Relaxed point defects in Zn3SiAl6P4Se8 (P2)

Each is one defect in a periodic cell, named by the atoms that it adds and removes. Nearby atoms may have rearranged, and its site needn't be the most stable one. Unless it was free, the lattice is the bulk crystal's, which may come from another functional.

Zn in place of one P atom (Al24P15Se32Si4Zn13, charge -2, atomic moments summing to 0.3 μB), loosely relaxed in r2SCAN:
88
Lattice="-0.0328 0 10.968 -10.8244 0 -5.4701 0 -16.6374 0" pbc="T T T"
Al -10.823 -5.581 -5.462
Se -9.224 -15.377 -4.194
P -9.467 -4.217 -4.08
Se -9.653 -9.713 -4.049
Zn -10.354 -13.403 -3.369
Al -8.583 -11.583 -2.867
Zn -5.469 -13.94 -2.747
Al -8.131 -5.604 -2.714
Al -10.829 -2.857 -2.711
Al -5.401 -2.859 -2.724
Se -7.003 -10.081 -1.476
Se -9.563 -7.044 -1.421
Se -4.176 -7.033 -1.427
P -6.78 -4.212 -1.363
Se -9.429 -1.39 -1.432
Se -3.967 -1.426 -1.433
Se -6.864 -15.403 -1.262
P -4.133 -12.624 -1.322
Zn -9.808 -12.891 -1.046
Si -2.77 -13.837 0.006
Al -5.557 -11.307 0.012
Zn -8.169 -8.528 0.011
Zn -2.765 -8.457 0.019
Al -5.436 -5.58 0.017
Al -2.693 -2.859 0.013
Al -8.131 -2.829 0.008
Zn -10.763 -16.55 0.077
Si -8.152 -13.995 0.122
Zn -5.31 -0.001 0.082
P -1.48 -12.506 1.247
P -6.803 -12.682 1.433
Se -4.264 -9.79 1.434
Se -6.733 -7.037 1.421
Se -1.314 -7.024 1.432
P -9.488 -4.222 1.374
P -4.063 -4.225 1.387
Se -3.795 -15.305 1.473
Se -6.802 -1.432 1.464
Se -1.404 -1.411 1.45
Se -9.254 -15.459 1.625
Se -9.614 -9.695 1.602
Zn -10.839 -13.867 2.714
Al -8.158 -11.259 2.737
Al -2.746 -11.171 2.746
Al -8.144 -5.596 2.747
Zn -5.332 -13.874 2.803
Al -2.732 -5.602 2.759
Al -5.409 -2.865 2.77
Se -6.702 -9.802 4.044
Se -1.374 -9.666 4.047
Se -3.975 -1.4 4.035
Se -6.851 -15.334 4.08
Se -9.57 -7.016 4.067
Se -4.203 -7.009 4.054
P -6.799 -4.214 4.124
P -1.371 -4.231 4.116
Se -9.452 -1.431 4.053
Se -0.963 -14.724 4.2
P -9.477 -12.596 4.155
P -3.998 -12.544 4.203
Si -8.115 -13.899 5.423
Zn -5.367 -16.603 5.498
Si -2.619 -13.726 5.549
Al -5.475 -11.255 5.538
Al -0.072 -11.126 5.546
Zn -8.156 -8.464 5.506
Zn -2.843 -8.446 5.531
Al -5.459 -5.572 5.509
Al -0.022 -5.604 5.486
Al -8.145 -2.84 5.508
Al -2.717 -2.849 5.489
Se -3.816 -15.254 6.823
P -6.886 -12.642 6.819
Se -6.731 -7.028 6.946
Se -1.34 -7.032 6.92
P -4.078 -4.218 6.871
Se -6.816 -1.401 6.933
Se -1.422 -1.395 6.902
P -1.474 -12.448 6.968
Se -4.311 -9.744 7.02
Al -2.752 -5.606 8.244
Al -0.029 -2.864 8.209
Al -2.862 -11.184 8.321
Se -1.353 -9.715 9.485
Se -1.585 -15.247 9.602
P -1.386 -4.228 9.59
Zn -0.062 -16.618 10.928
Al -0.047 -11.196 10.925

Zn in place of one Al atom (Al23P16Se32Si4Zn13, charge -1), relaxed in r2SCAN:
88
Lattice="-0.0328 0 10.968 -10.8244 0 -5.4701 0 -16.6374 0" pbc="T T T"
Al -10.806 -5.559 -5.455
Se -9.313 -15.284 -4.11
P -9.474 -4.205 -4.098
Se -9.571 -9.769 -4.01
Zn -10.828 -13.875 -2.742
Al -8.121 -11.215 -2.733
Al -8.14 -5.563 -2.749
Al -10.828 -2.88 -2.739
Se -6.674 -9.764 -1.459
Se -4.14 -7.023 -1.452
Se -6.948 -15.276 -1.37
Se -9.561 -7.021 -1.43
P -6.772 -4.204 -1.373
Se -9.433 -1.402 -1.436
Se -3.981 -1.402 -1.434
P -9.442 -12.582 -1.326
P -4.026 -12.579 -1.33
Si -8.13 -13.864 0.01
Si -2.714 -13.862 0.001
Al -10.836 -11.218 0.013
Al -5.426 -11.219 0.005
Zn -8.129 -8.394 0.009
Zn -2.713 -8.4 -0.003
Al -10.839 -5.571 0.02
Al -5.42 -5.569 -0.004
Al -8.128 -2.837 0.009
Al -2.695 -2.841 0.011
Zn -5.415 -0.013 -0.005
P -6.82 -12.582 1.347
P -1.403 -12.576 1.334
Se -9.311 -15.278 1.39
Se -3.901 -15.272 1.379
Se -6.695 -7.02 1.447
Se -1.279 -7.034 1.439
P -9.487 -4.205 1.388
P -4.056 -4.22 1.374
Se -9.586 -9.764 1.476
Se -4.171 -9.767 1.466
Se -6.827 -1.398 1.454
Se -1.418 -1.396 1.464
Al -2.718 -11.209 2.746
Al -2.715 -5.595 2.743
Zn -5.432 -13.876 2.76
Al -8.141 -11.215 2.754
Al -8.119 -5.564 2.765
Al -5.432 -2.879 2.754
Al -10.837 -2.823 2.768
Se -6.689 -9.769 4.026
Se -1.264 -9.765 4.022
Se -9.576 -7.021 4.047
Se -4.155 -7.03 4.047
Se -4.018 -1.394 4.022
Se -9.453 -1.346 3.988
Se -6.944 -15.285 4.132
Se -1.533 -15.273 4.106
P -6.782 -4.208 4.112
P -1.379 -4.218 4.115
P -9.456 -12.584 4.164
P -4.034 -12.577 4.155
Si -8.145 -13.876 5.494
Si -2.718 -13.861 5.484
Al -5.438 -11.22 5.491
Zn -8.146 -8.391 5.492
Zn -2.725 -8.4 5.488
Al -5.453 -5.559 5.474
Zn -8.145 -2.839 5.489
Al -2.743 -2.839 5.476
Zn -5.441 -0.052 5.528
Zn -10.85 -0.05 5.461
Zn -0.019 -0.012 5.49
P -6.838 -12.584 6.825
P -1.41 -12.578 6.819
Se -3.905 -15.267 6.854
Se -6.716 -7.021 6.939
Se -1.296 -7.025 6.937
P -4.089 -4.208 6.862
Se -1.453 -1.402 6.92
Se -4.184 -9.768 6.955
Se -6.844 -1.347 6.997
Zn -5.443 -13.877 8.227
Zn -0.024 -13.877 8.229
Al -2.734 -11.216 8.229
Al -2.733 -5.569 8.228
Al -5.455 -2.821 8.216
Se -1.284 -9.767 9.501
Se -1.561 -15.269 9.601
P -1.378 -4.207 9.594
Al -0.033 -11.22 10.965

Zn in place of one Si atom (Al24P16Se32Si3Zn13, charge -2), relaxed in r2SCAN:
88
Lattice="-0.0328 0 10.968 -10.8244 0 -5.4701 0 -16.6374 0" pbc="T T T"
P -9.469 -4.196 -4.105
Se -9.364 -15.425 -3.972
Se -9.57 -9.769 -4
Zn -10.795 -13.935 -2.773
Al -8.065 -11.231 -2.754
Al -8.125 -5.58 -2.745
Se -6.929 -15.251 -1.36
Se -6.652 -9.746 -1.44
Se -9.546 -7.02 -1.432
Se -4.141 -7.023 -1.424
P -6.78 -4.213 -1.373
Se -9.429 -1.405 -1.424
Se -4.02 -1.395 -1.435
P -9.439 -12.577 -1.346
P -3.996 -12.557 -1.307
Zn -5.416 -16.571 0.028
Si -8.133 -13.839 0.008
Si -2.674 -13.841 0.001
Al -10.834 -11.224 -0.008
Al -5.428 -11.224 0.025
Zn -8.131 -8.451 0.009
Zn -2.727 -8.455 0.014
Al -10.828 -5.578 0.013
Al -5.433 -5.576 0.006
Al 0 -5.569 -0.001
Al -8.131 -2.837 0.011
Al -2.73 -2.845 -0.001
Zn -0.017 -16.559 0.061
P -1.369 -12.57 1.34
Se -9.333 -15.251 1.378
Se -3.863 -15.248 1.372
P -6.825 -12.578 1.361
Se -6.715 -7.019 1.449
Se -1.293 -7.017 1.435
P -9.485 -4.211 1.393
P -4.079 -4.22 1.378
Se -6.833 -1.404 1.444
Se -1.45 -1.431 1.439
Se -4.182 -9.764 1.498
Se -9.611 -9.745 1.458
Al -2.72 -11.24 2.743
Al -2.719 -5.582 2.746
Al -0.014 -2.842 2.737
Zn -5.471 -13.934 2.788
Al -8.199 -11.232 2.771
Al -8.137 -5.579 2.762
Al -5.424 -2.843 2.753
Se -6.898 -15.424 3.992
Se -6.693 -9.771 4.017
Se -1.257 -9.766 3.989
Se -3.99 -1.429 4.048
Se -1.576 -15.245 4.117
P -9.504 -12.557 4.125
P -4.072 -12.57 4.146
Se -9.567 -7.016 4.064
Se -4.148 -7.017 4.053
P -6.796 -4.196 4.124
P -1.358 -4.221 4.112
Se -9.474 -1.386 4.061
Zn -5.424 -16.56 5.429
Zn -0.022 -16.571 5.46
Zn -8.148 -13.931 5.495
Si -2.767 -13.84 5.486
Al -10.832 -11.226 5.451
Al -5.464 -11.227 5.535
Zn -8.147 -8.47 5.492
Zn -2.711 -8.454 5.472
Al -5.437 -5.567 5.489
Al -8.148 -2.797 5.494
Al -2.712 -2.845 5.488
P -1.443 -12.555 6.793
Se -3.907 -15.267 6.88
P -6.792 -12.557 6.861
Se -6.726 -7.016 6.92
Se -1.3 -7.022 6.914
P -4.074 -4.216 6.868
Se -6.823 -1.387 6.929
Se -1.421 -1.396 6.922
Se -4.175 -9.725 6.95
Zn -5.429 -13.803 8.238
Zn -0.043 -13.802 8.217
Al -2.738 -11.187 8.227
Al -2.736 -5.597 8.23
Al -5.448 -2.847 8.225
Al -0.024 -2.845 8.233
Se -1.297 -9.728 9.503
Se -1.563 -15.265 9.575
P -1.396 -4.215 9.59

Zn in place of one Si atom (Al24P16Se32Si3Zn13, charge -1, atomic moments summing to 0.6 μB), relaxed in r2SCAN:
88
Lattice="-0.0328 0 10.968 -10.8244 0 -5.4701 0 -16.6374 0" pbc="T T T"
P -9.469 -4.2 -4.103
Se -9.419 -15.382 -4.012
Se -9.579 -9.76 -3.999
Al -8.086 -11.214 -2.752
Zn -10.828 -13.912 -2.75
Zn -5.415 -13.81 -2.736
Al -8.125 -5.582 -2.739
Se -6.659 -9.743 -1.452
Se -6.943 -15.252 -1.377
Se -9.552 -7.025 -1.434
Se -4.144 -7.025 -1.431
P -6.779 -4.21 -1.37
Se -9.43 -1.398 -1.428
Se -4.008 -1.4 -1.447
P -9.447 -12.576 -1.341
P -4.011 -12.56 -1.315
Zn -5.42 -16.609 0
Si -2.684 -13.855 -0.012
Si -8.133 -13.839 0.008
Al -10.835 -11.212 -0.003
Al -5.433 -11.21 0.017
Zn -8.131 -8.437 0.008
Zn -2.725 -8.433 0.014
Al -10.826 -5.581 0.014
Al -5.434 -5.581 0.005
Al -0.002 -5.571 0
Al -2.728 -2.853 -0.002
Al -8.133 -2.836 0.011
Zn -0.031 -0.004 0.049
P -1.391 -12.571 1.332
Se -9.317 -15.251 1.4
Se -3.873 -15.26 1.355
P -6.818 -12.575 1.355
Se -1.286 -7.019 1.44
P -9.483 -4.21 1.392
P -4.08 -4.222 1.375
Se -6.833 -1.397 1.448
Se -4.18 -9.764 1.49
Se -9.607 -9.745 1.462
Se -6.712 -7.022 1.452
Se -1.461 -1.431 1.454
Al -2.718 -11.223 2.747
Al -2.718 -5.582 2.742
Al -5.425 -2.852 2.749
Al -0.014 -2.852 2.741
Zn -5.436 -13.91 2.761
Al -8.179 -11.214 2.766
Al -8.138 -5.582 2.762
Al -10.846 -2.851 2.763
Se -6.839 -15.371 4.045
Se -6.687 -9.757 4.011
Se -1.258 -9.757 3.999
Se -4.151 -7.016 4.044
Se -3.977 -1.433 4.035
Se -1.562 -15.267 4.129
P -9.5 -12.534 4.139
Se -9.57 -7.018 4.065
P -6.793 -4.2 4.124
P -1.359 -4.223 4.114
Se -9.457 -1.38 4.052
P -4.051 -12.573 4.157
Zn -5.406 -0.009 5.443
Zn -0.016 -16.61 5.49
Zn -8.156 -13.927 5.5
Si -2.746 -13.854 5.492
Al -10.851 -11.208 5.465
Al -5.45 -11.204 5.515
Zn -8.147 -8.456 5.493
Zn -2.72 -8.432 5.473
Al -5.437 -5.573 5.49
Al -2.709 -2.853 5.492
Al -8.15 -2.812 5.493
P -1.431 -12.556 6.806
P -6.794 -12.533 6.845
Se -3.933 -15.26 6.881
Se -6.726 -7.017 6.925
Se -1.296 -7.025 6.916
P -4.077 -4.216 6.866
Se -6.84 -1.384 6.934
Se -1.43 -1.398 6.937
Se -4.172 -9.731 6.954
Zn -0.025 -13.809 8.224
Al -2.736 -11.185 8.232
Al -2.736 -5.598 8.227
Al -5.449 -2.852 8.225
Se -1.3 -9.726 9.502
Se -1.537 -15.267 9.568
P -1.395 -4.216 9.589

Al in place of one Se atom (Al25P16Se31Si4Zn12, charge +1), loosely relaxed in r2SCAN:
88
Lattice="-0.0328 0 10.968 -10.8244 0 -5.4701 0 -16.6374 0" pbc="T T T"
P -9.507 -4.191 -4.101
Se -9.566 -9.773 -4.019
Al -8.703 -15.608 -3.633
Al -8.087 -11.216 -2.792
Al -8.163 -5.584 -2.739
Al -5.497 -2.786 -2.713
Se -7.03 -15.236 -1.581
P -9.479 -12.661 -1.475
Se -6.677 -9.769 -1.475
Se -4.021 -1.359 -1.49
Se -9.575 -7.005 -1.391
Se -4.158 -7.02 -1.426
P -6.829 -4.18 -1.373
Se -9.481 -1.388 -1.443
P -3.967 -12.564 -1.348
Si -8.188 -13.84 -0.062
Zn -5.469 -0.056 -0.053
Si -2.68 -13.872 -0.032
Al -5.405 -11.217 -0.029
Zn -8.145 -8.447 0.022
Zn -2.691 -8.447 -0.022
Al -5.459 -5.571 -0.003
Al -0.032 -5.575 -0.007
Al -8.17 -2.822 0.025
Al -2.763 -2.834 0.005
Zn -0.022 -16.556 0.382
Se -9.306 -15.282 1.32
Se -3.957 -15.28 1.267
P -1.331 -12.674 1.331
P -6.816 -12.611 1.263
Se -9.592 -9.867 1.443
Se -6.74 -7.004 1.45
Se -1.311 -7.015 1.443
P -4.118 -4.202 1.374
P -9.526 -4.148 1.431
Se -4.13 -9.811 1.458
Se -6.887 -1.353 1.453
Se -1.535 -1.428 1.535
Zn -0.064 -14.147 2.694
Zn -5.379 -13.846 2.686
Al -2.65 -11.249 2.72
Al -2.758 -5.58 2.745
Al -5.473 -2.841 2.746
Zn -10.782 -13.878 2.792
Al -8.12 -11.284 2.758
Al -8.175 -5.562 2.759
Al -0.073 -2.882 2.755
Se -6.682 -9.742 3.95
Se -6.845 -15.272 4.024
Se -1.242 -9.762 3.99
Se -9.599 -7.017 4.046
Se -4.042 -1.412 4.037
Se -1.643 -15.347 4.123
P -4.004 -12.57 4.13
Se -4.192 -7.005 4.056
P -6.85 -4.16 4.133
P -1.41 -4.225 4.141
P -9.351 -12.683 4.232
Se -9.541 -1.27 4.162
Zn -5.373 -16.568 5.425
Al -0.026 -11.269 5.41
Al -5.352 -11.113 5.425
Zn -0.077 -16.63 5.494
Si -2.731 -13.86 5.497
Al -10.784 -11.288 5.493
Zn -8.151 -8.436 5.458
Zn -2.7 -8.385 5.461
Al -0.034 -5.552 5.524
Al -5.485 -5.55 5.491
Al -8.237 -2.783 5.48
Al -2.758 -2.832 5.501
Si -7.913 -13.932 5.577
P -1.373 -12.617 6.816
P -6.689 -12.463 6.776
Se -3.892 -15.282 6.892
Se -4.125 -9.717 6.948
Se -6.753 -7.015 6.925
P -4.169 -4.152 6.873
Se -6.972 -1.207 6.901
Se -1.334 -6.984 6.952
Se -1.481 -1.373 6.951
Zn -5.362 -13.772 8.164
Al -2.679 -11.195 8.198
Al -2.796 -5.547 8.235
Al -0.072 -2.786 8.278
Se -1.217 -9.809 9.515
P -1.427 -4.186 9.607
Se -1.418 -15.315 9.703

Al in place of one Se atom (Al25P16Se31Si4Zn12, charge +3), loosely relaxed in r2SCAN:
88
Lattice="-0.0328 0 10.968 -10.8244 0 -5.4701 0 -16.6374 0" pbc="T T T"
Al -10.791 -11.222 -5.445
P -9.494 -4.198 -4.133
Se -9.574 -9.739 -4.001
Al -8.204 -16.104 -3.252
Al -8.151 -5.604 -2.761
Al -8.111 -11.168 -2.749
Al -5.401 -2.87 -2.714
Se -9.452 -1.21 -1.608
Se -6.673 -9.75 -1.458
Se -4.152 -7.018 -1.466
Se -3.976 -1.382 -1.511
Se -6.867 -15.226 -1.376
Se -9.56 -7.038 -1.434
P -6.807 -4.193 -1.407
P -9.441 -12.565 -1.343
P -3.999 -12.53 -1.292
Si -2.738 -13.851 0.028
Si -8.192 -13.815 0.039
Al -5.436 -11.177 0.023
Zn -8.149 -8.449 0.037
Zn -2.709 -8.416 -0.019
Al -5.45 -5.597 -0.02
Al -2.763 -2.889 -0.033
Al -8.101 -2.788 -0.047
Zn -5.334 -0.123 0.034
P -6.824 -12.597 1.341
P -1.416 -12.568 1.337
P -9.489 -4.155 1.305
Se -9.316 -15.283 1.371
Se -3.932 -15.281 1.372
Se -6.718 -7.025 1.44
Se -1.286 -7.015 1.424
P -4.108 -4.221 1.353
Se -6.871 -1.354 1.437
Se -9.583 -9.826 1.538
Se -4.184 -9.733 1.482
Se -1.543 -1.392 1.471
Al -8.157 -5.566 2.699
Al -2.727 -5.583 2.719
Al -5.451 -2.854 2.72
Al -0.056 -2.857 2.659
Zn -5.432 -13.861 2.762
Zn -10.813 -13.834 2.787
Al -8.147 -11.295 2.838
Al -2.738 -11.169 2.756
Zn -0.304 -13.663 3.017
Se -6.704 -9.775 4.015
Se -1.264 -9.743 4.021
Se -9.589 -7.003 4.004
Se -4.169 -7.004 4.028
Se -4.013 -1.394 3.985
Se -9.454 -1.344 3.985
Se -6.961 -15.311 4.122
Se -1.642 -15.295 4.124
P -6.82 -4.186 4.088
P -1.371 -4.182 4.084
P -4.049 -12.565 4.163
P -9.427 -12.719 4.32
Zn -5.308 -16.533 5.375
Al -0.023 -5.575 5.445
Al -8.229 -2.86 5.415
Zn -0.072 -16.546 5.49
Si -2.75 -13.817 5.525
Al -5.431 -11.179 5.486
Al -0.034 -11.181 5.502
Zn -8.16 -8.389 5.463
Zn -2.742 -8.39 5.482
Al -5.465 -5.571 5.463
Al -2.737 -2.825 5.453
Si -8.052 -14.008 5.668
P -1.399 -12.571 6.84
P -4.113 -4.178 6.824
Se -6.835 -1.322 6.83
Se -3.897 -15.269 6.893
P -6.803 -12.564 6.859
Se -6.728 -7.013 6.917
Se -1.3 -6.997 6.909
Se -1.436 -1.37 6.887
Se -4.187 -9.75 6.969
Zn -5.33 -13.757 8.201
Al -2.709 -11.17 8.243
Al -2.76 -5.579 8.197
Al -0.051 -2.86 8.156
Se -1.235 -9.767 9.518
Se -1.57 -15.229 9.584
P -1.398 -4.195 9.556
Zn -0.408 -0.345 10.68
Al -0.059 -5.589 10.924

Al in place of one Se atom (Al25P16Se31Si4Zn12, charge -1), loosely relaxed in r2SCAN:
88
Lattice="-0.0328 0 10.968 -10.8244 0 -5.4701 0 -16.6374 0" pbc="T T T"
Al -10.779 -11.27 -5.424
Zn -10.595 -0.21 -5.3
P -9.487 -4.199 -4.127
Se -9.555 -9.761 -3.986
Al -9.387 -15.318 -3.935
Al -8.141 -5.59 -2.77
Zn -5.381 -13.805 -2.708
Al -8.093 -11.208 -2.711
Zn -10.773 -13.908 -2.593
Se -7.028 -15.22 -1.46
Se -9.545 -7.052 -1.456
Se -9.484 -1.39 -1.453
Se -4.026 -1.39 -1.496
Se -6.636 -9.756 -1.437
Se -4.145 -7.04 -1.444
P -6.802 -4.208 -1.405
P -3.963 -12.584 -1.276
P -9.458 -12.482 -1.25
Zn -5.452 -16.602 -0.073
Si -2.628 -13.885 0.035
Si -8.157 -13.805 0.014
Al -5.392 -11.223 0.03
Zn -8.135 -8.46 0.024
Zn -2.71 -8.45 0.004
Al -5.453 -5.586 -0.028
Al -2.761 -2.868 -0.046
Al -8.156 -2.827 -0.028
Se -3.915 -15.289 1.341
P -9.493 -4.241 1.328
P -4.107 -4.229 1.343
Se -9.303 -15.265 1.376
P -6.796 -12.58 1.356
P -1.35 -12.608 1.407
Se -6.711 -7.028 1.43
Se -1.291 -7.018 1.424
Se -1.503 -1.477 1.412
Se -6.848 -1.38 1.401
Se -4.149 -9.772 1.504
Se -9.575 -9.733 1.561
Al -8.15 -5.59 2.724
Al -2.743 -5.589 2.713
Al -0.06 -2.864 2.709
Al -5.445 -2.841 2.71
Zn -10.805 -13.874 2.827
Zn -5.373 -13.865 2.757
Al -8.114 -11.225 2.797
Al -2.667 -11.222 2.772
Se -9.439 -1.475 3.923
Se -6.649 -9.733 4.015
Se -1.235 -9.743 4.042
Se -9.577 -7.017 4.047
Se -4.161 -7.028 4.032
Se -4.03 -1.401 4.02
Se -6.868 -15.259 4.081
P -6.798 -4.21 4.082
P -1.391 -4.237 4.091
Se -1.609 -15.234 4.158
P -9.386 -12.602 4.219
P -4.014 -12.552 4.188
Al -0.019 -5.605 5.439
Al -8.171 -2.832 5.436
Zn -5.398 -16.58 5.478
Zn -0.054 -16.573 5.479
Al -5.387 -11.155 5.506
Zn -8.149 -8.448 5.475
Zn -2.716 -8.41 5.475
Al -5.451 -5.576 5.458
Al -2.738 -2.843 5.457
Si -8.032 -13.888 5.584
Si -2.735 -13.841 5.556
Al -0.017 -11.172 5.564
P -6.741 -12.492 6.844
P -4.104 -4.211 6.833
Se -3.913 -15.263 6.942
P -1.392 -12.579 6.885
Se -6.726 -7.024 6.906
Se -1.297 -7.02 6.914
Se -6.878 -1.373 6.887
Se -1.451 -1.411 6.904
Se -4.134 -9.726 6.986
Al -2.763 -5.6 8.2
Al -0.052 -2.905 8.16
Al -5.475 -2.842 8.192
Al -2.706 -11.204 8.273
Se -1.239 -9.785 9.552
P -1.419 -4.232 9.556
Se -1.408 -15.301 9.72
Al -0.05 -5.569 10.942

Al in place of one Se atom (Al25P16Se31Si4Zn12, charge -3), loosely relaxed in r2SCAN:
88
Lattice="-0.0328 0 10.968 -10.8244 0 -5.4701 0 -16.6374 0" pbc="T T T"
Zn -10.581 -0.031 -5.255
P -9.491 -4.181 -4.123
Se -9.566 -9.78 -4.01
Al -9.047 -15.537 -3.777
Al -8.131 -5.55 -2.777
Zn -10.631 -14.012 -2.719
Al -8.095 -11.23 -2.737
Se -6.639 -9.761 -1.464
Se -9.539 -7.029 -1.473
Se -4.063 -1.392 -1.495
Se -6.99 -15.223 -1.401
Se -4.138 -7.033 -1.438
P -6.795 -4.209 -1.384
Se -9.497 -1.42 -1.413
P -3.99 -12.592 -1.295
P -9.445 -12.51 -1.271
Zn -5.423 -16.564 -0.021
Si -2.623 -13.87 0.024
Si -8.156 -13.798 0.044
Al -5.404 -11.224 0.016
Zn -2.708 -8.454 -0.008
Zn -8.132 -8.436 -0.017
Al -5.449 -5.577 -0.006
Al -0.025 -5.549 -0.003
Al -8.145 -2.848 0.005
Al -2.772 -2.849 -0.046
Al -10.819 -11.191 0.075
P -9.499 -4.252 1.345
Se -9.317 -15.27 1.386
Se -3.868 -15.267 1.368
P -6.801 -12.557 1.36
P -1.319 -12.635 1.394
Se -6.707 -7.044 1.439
Se -1.296 -7.032 1.431
P -4.097 -4.226 1.355
Se -6.829 -1.389 1.412
Se -1.507 -1.448 1.403
Se -4.146 -9.776 1.486
Se -9.584 -9.684 1.502
Zn -5.383 -13.856 2.744
Al -2.656 -11.244 2.74
Al -8.139 -5.579 2.737
Al -2.737 -5.581 2.718
Al -5.449 -2.858 2.727
Al -0.076 -2.848 2.698
Zn -10.821 -13.863 2.813
Al -8.167 -11.211 2.758
Se -1.237 -9.76 4.026
Se -6.675 -9.731 3.998
Se -9.476 -1.458 3.958
Se -6.886 -15.233 4.055
Se -1.574 -15.215 4.134
Se -9.574 -7.004 4.072
Se -4.151 -7.012 4.056
P -6.806 -4.204 4.107
P -1.389 -4.231 4.097
Se -4.067 -1.414 4.069
P -9.384 -12.607 4.169
P -4.017 -12.546 4.162
Al -0.02 -5.601 5.446
Zn -5.483 -16.556 5.487
Zn -0.066 -16.562 5.484
Si -2.741 -13.841 5.527
Al -10.806 -11.3 5.496
Al -5.411 -11.167 5.487
Zn -8.148 -8.45 5.485
Zn -2.71 -8.433 5.468
Al -5.454 -5.544 5.487
Al -8.175 -2.816 5.458
Al -2.732 -2.85 5.48
Si -8.107 -13.963 5.645
P -6.763 -12.511 6.811
Se -3.931 -15.273 6.907
P -1.398 -12.579 6.861
Se -6.729 -7.016 6.918
Se -1.289 -7.04 6.911
P -4.09 -4.207 6.857
Se -1.446 -1.406 6.917
Se -6.975 -1.293 6.937
Se -4.143 -9.734 6.967
Zn -5.435 -13.811 8.215
Al -2.745 -5.589 8.2
Al -0.046 -2.903 8.177
Al -5.529 -2.85 8.158
Al -2.724 -11.222 8.252
Se -1.253 -9.795 9.532
P -1.42 -4.227 9.571
Se -1.449 -15.309 9.696

Al in place of one Se atom (Al25P16Se31Si4Zn12, charge +2, atomic moments summing to 0.4 μB), loosely relaxed in r2SCAN:
88
Lattice="-0.0328 0 10.968 -10.8244 0 -5.4701 0 -16.6374 0" pbc="T T T"
P -9.501 -4.195 -4.109
Se -9.57 -9.752 -4.019
Al -8.633 -16.05 -3.373
Al -8.09 -11.183 -2.779
Al -8.151 -5.59 -2.748
Al -5.45 -2.824 -2.702
Se -6.99 -15.255 -1.5
Se -6.664 -9.756 -1.471
Se -4.001 -1.361 -1.495
Se -9.477 -1.329 -1.49
P -9.442 -12.59 -1.396
Se -9.568 -7.011 -1.414
Se -4.156 -7.011 -1.443
P -6.817 -4.187 -1.379
P -3.985 -12.577 -1.34
Si -2.697 -13.874 -0.011
Si -8.18 -13.834 -0.017
Al -5.408 -11.21 -0.02
Zn -8.136 -8.43 0.016
Zn -2.705 -8.424 -0.024
Al -5.444 -5.573 -0.003
Al -8.128 -2.811 0.008
Al -2.753 -2.842 -0.011
Zn -5.425 -0.067 -0.029
Zn -0.064 -0.124 0.106
Se -9.306 -15.285 1.342
Se -3.944 -15.284 1.311
P -6.811 -12.605 1.292
P -1.366 -12.615 1.319
Se -6.721 -7.008 1.447
Se -1.301 -7.015 1.435
P -9.506 -4.156 1.378
P -4.1 -4.198 1.37
Se -6.87 -1.351 1.448
Se -9.585 -9.815 1.473
Se -4.156 -9.779 1.458
Se -1.523 -1.402 1.518
Zn -5.416 -13.866 2.72
Al -2.692 -11.21 2.731
Al -8.163 -5.567 2.737
Al -2.743 -5.582 2.737
Al -0.071 -2.881 2.721
Al -5.456 -2.842 2.741
Zn -10.801 -13.859 2.765
Al -8.128 -11.261 2.761
Zn -0.169 -13.853 2.88
Se -6.686 -9.755 3.976
Se -1.254 -9.75 3.998
Se -9.594 -7.011 4.029
Se -4.185 -7.003 4.043
Se -4.039 -1.39 4.028
Se -6.928 -15.285 4.08
Se -1.632 -15.327 4.107
P -4.028 -12.576 4.132
P -6.823 -4.181 4.115
P -1.396 -4.209 4.126
Se -9.458 -1.324 4.064
P -9.404 -12.653 4.221
Zn -5.367 -16.539 5.42
Al -5.396 -11.158 5.445
Zn -0.081 -16.584 5.503
Si -2.738 -13.839 5.496
Al -10.813 -11.233 5.484
Al -0.028 -11.212 5.456
Zn -8.148 -8.41 5.459
Zn -2.722 -8.387 5.465
Al -5.469 -5.561 5.488
Al -0.03 -5.566 5.496
Al -8.215 -2.834 5.458
Al -2.751 -2.821 5.485
Si -8.036 -13.919 5.572
P -1.388 -12.594 6.813
P -6.759 -12.525 6.807
Se -3.878 -15.281 6.886
Se -4.158 -9.74 6.947
Se -6.737 -7.017 6.927
Se -1.326 -6.992 6.937
P -4.141 -4.159 6.857
Se -1.459 -1.371 6.93
Se -6.915 -1.272 6.883
Zn -5.367 -13.799 8.169
Al -2.702 -11.193 8.211
Al -2.777 -5.554 8.224
Al -0.057 -2.821 8.226
Se -1.244 -9.776 9.498
P -1.409 -4.184 9.591
Se -1.435 -15.291 9.674
Al -0.06 -5.581 10.948
